Relaxed surfaces of B4SiSe4 (I-4)

Miller indices refer to the conventional cell with roughly a = 7.5 Å, c = 4.8 Å. A slab's termination, or an adsorbate's site, needn't be the most stable one. Unless it was free, the lattice is the bulk crystal's, which may come from another functional.

A (110) slab (12 B, 12 Se and 3 Si atoms), relaxed in r2SCAN:
27
Lattice="4.8335 0 0 2.4167 5.3664 0 0 0 28.9598" pbc="T T F"
Se 2.258 4.449 6.914
B 0.975 0.346 7.894
Se 4.91 2.16 7.971
B 6.102 3.76 8.627
Si 4.896 5.329 9.126
B 3.64 1.57 9.585
Se 2.483 3.168 10.197
B 3.626 4.859 10.696
Se 4.817 1.061 11.262
Se 4.812 4.295 12.319
B 3.644 0.483 12.903
Se 2.494 2.165 13.412
B 3.661 3.792 14.002
Si 0.028 0 14.48
B 1.244 1.574 14.958
Se 4.91 3.202 15.548
B 6.061 4.883 16.057
Se 2.395 1.072 16.64
Se 2.401 4.305 17.698
B 1.209 0.507 18.264
Se 4.9 2.199 18.763
B 6.056 3.796 19.375
Si 2.479 0.037 19.834
B 3.685 1.607 20.333
Se 2.494 3.207 20.988
B 3.392 5.021 21.066
Se 4.675 0.917 22.046

A (101) slab (12 B, 12 Se and 3 Si atoms), relaxed in r2SCAN with the first 9 atoms held:
27
Lattice="5.8855 0 0 0.9924 5.8012 0 0 0 25.4394" pbc="T T F"
B 3.957 4.35 11.027
Se 1.993 3.657 11.169
Se 5.845 0.981 12.064
B 0.942 4.747 12.587
Si 4.893 4.127 12.833
B 4.832 2.175 13.443
Se 2.907 1.438 13.687
B 3.956 5.237 14.274
Se 1.949 4.632 14.413
Se 3.885 5.651 6.736
B 4.528 0.057 7.469
Se 1.827 2.712 7.899
B 1.912 0.773 8.51
Si 1.046 5.768 8.824
B 0.965 3.8 9.371
Se 4.885 3.13 9.571
B 4.917 1.14 10.204
Se 2.93 0.514 10.325
B 1.969 2.661 15.081
Se 5.891 1.978 15.288
Se 4.81 5.103 16.151
B 4.839 3.078 16.737
Si 2.897 2.432 16.911
B 2.596 0.432 17.286
B 1.786 3.697 17.985
Se 5.829 3.199 18.536
Se 2.234 5.562 18.487

A (210) slab (24 B, 24 Se and 6 Si atoms), relaxed in r2SCAN:
54
Lattice="4.8335 0 0 0 16.97 0 0 0 25.8152" pbc="T T F"
Se 4.724 13.512 6.874
Se 0.159 0.039 7.129
B 0.882 15.129 7.365
Se 2.269 8.587 8.586
Se 2.48 11.821 8.596
Si 2.411 15.161 8.648
B 3.837 16.503 8.626
B 3.697 13.541 8.655
B 3.398 10.095 9.116
Se 4.685 3.586 10.305
Se 0.092 6.792 10.32
B 1.216 11.806 10.309
B 1.219 15.235 10.324
Se 4.816 16.945 10.34
B 1.28 8.502 10.429
Si 0.067 10.138 10.403
Se 0.038 13.5 10.387
B 1.005 5.066 10.832
Se 2.513 1.745 11.963
B 3.656 6.74 12.036
B 3.627 10.197 12.039
Se 2.425 15.262 12.033
Si 2.5 5.072 12.122
Se 2.488 8.44 12.106
Se 2.399 11.863 12.053
B 3.634 16.943 12.066
B 3.714 3.428 12.158
Si 0.084 0.019 13.693
B 1.297 1.663 13.658
B 1.218 5.118 13.75
Se 0.071 13.621 13.709
Se 0.008 6.799 13.782
Se 4.815 10.198 13.762
B 1.211 11.864 13.776
B 1.24 15.321 13.779
Se 0.096 3.346 13.853
B 3.422 0.025 14.983
Se 2.455 8.561 15.428
Si 2.484 11.923 15.413
B 3.697 13.559 15.386
Se 2.269 1.505 15.51
Se 2.399 5.116 15.475
B 3.635 6.826 15.491
B 3.633 10.255 15.506
Se 2.508 15.269 15.496
B 0.981 11.966 16.699
B 1.421 5.558 17.189
Si 4.827 6.9 17.167
B 1.281 8.52 17.16
Se 0.064 10.24 17.219
Se 4.686 13.474 17.23
B 3.299 6.932 18.45
Se 2.575 5.052 18.686
Se 2.307 8.549 18.941

A (001) slab (20 B, 20 Se and 5 Si atoms), relaxed in r2SCAN with the first 14 atoms held:
45
Lattice="7.5892 0 0 0 7.5892 0 0 0 25.9837" pbc="T T F"
Si 0 0 11.834
Se 4.57 1.51 11.783
Se 3.019 6.079 11.783
Se 1.51 3.019 11.884
Se 6.079 4.57 11.884
B 0.773 1.453 13.05
B 5.247 3.021 13.034
B 2.342 4.568 13.034
B 6.816 6.137 13.05
Se 6.814 2.284 14.2
Se 0.775 5.305 14.2
Se 2.284 0.775 14.301
Si 3.795 3.795 14.25
Se 5.305 6.814 14.301
Se 2.478 6.048 6.741
Se 1.658 2.858 6.954
Se 6.007 4.57 7.003
Si 0.627 7.126 7.466
B 0.927 1.436 8.135
B 2.252 4.477 8.117
B 6.805 5.954 8.242
B 5.441 3.321 8.427
Se 6.8 2.125 9.211
Si 3.755 3.819 9.378
Se 5.295 6.809 9.406
Se 2.366 0.769 9.509
Se 0.742 5.21 9.472
B 6.124 0.747 10.608
B 3.038 2.366 10.646
B 4.555 5.265 10.612
B 1.464 6.806 10.645
B 6.127 0.674 15.39
B 1.485 6.907 15.41
B 3.022 2.34 15.49
B 4.501 5.255 15.51
Se 4.695 1.511 16.619
Se 2.93 6.154 16.647
Si 0.012 7.584 16.62
B 6.203 2.787 17.076
Se 1.773 2.927 17.143
B 0.076 1.922 17.18
Se 5.761 4.678 17.178
B 1.402 4.92 17.454
B 7.519 5.753 17.525
Se 0.807 5.377 19.301
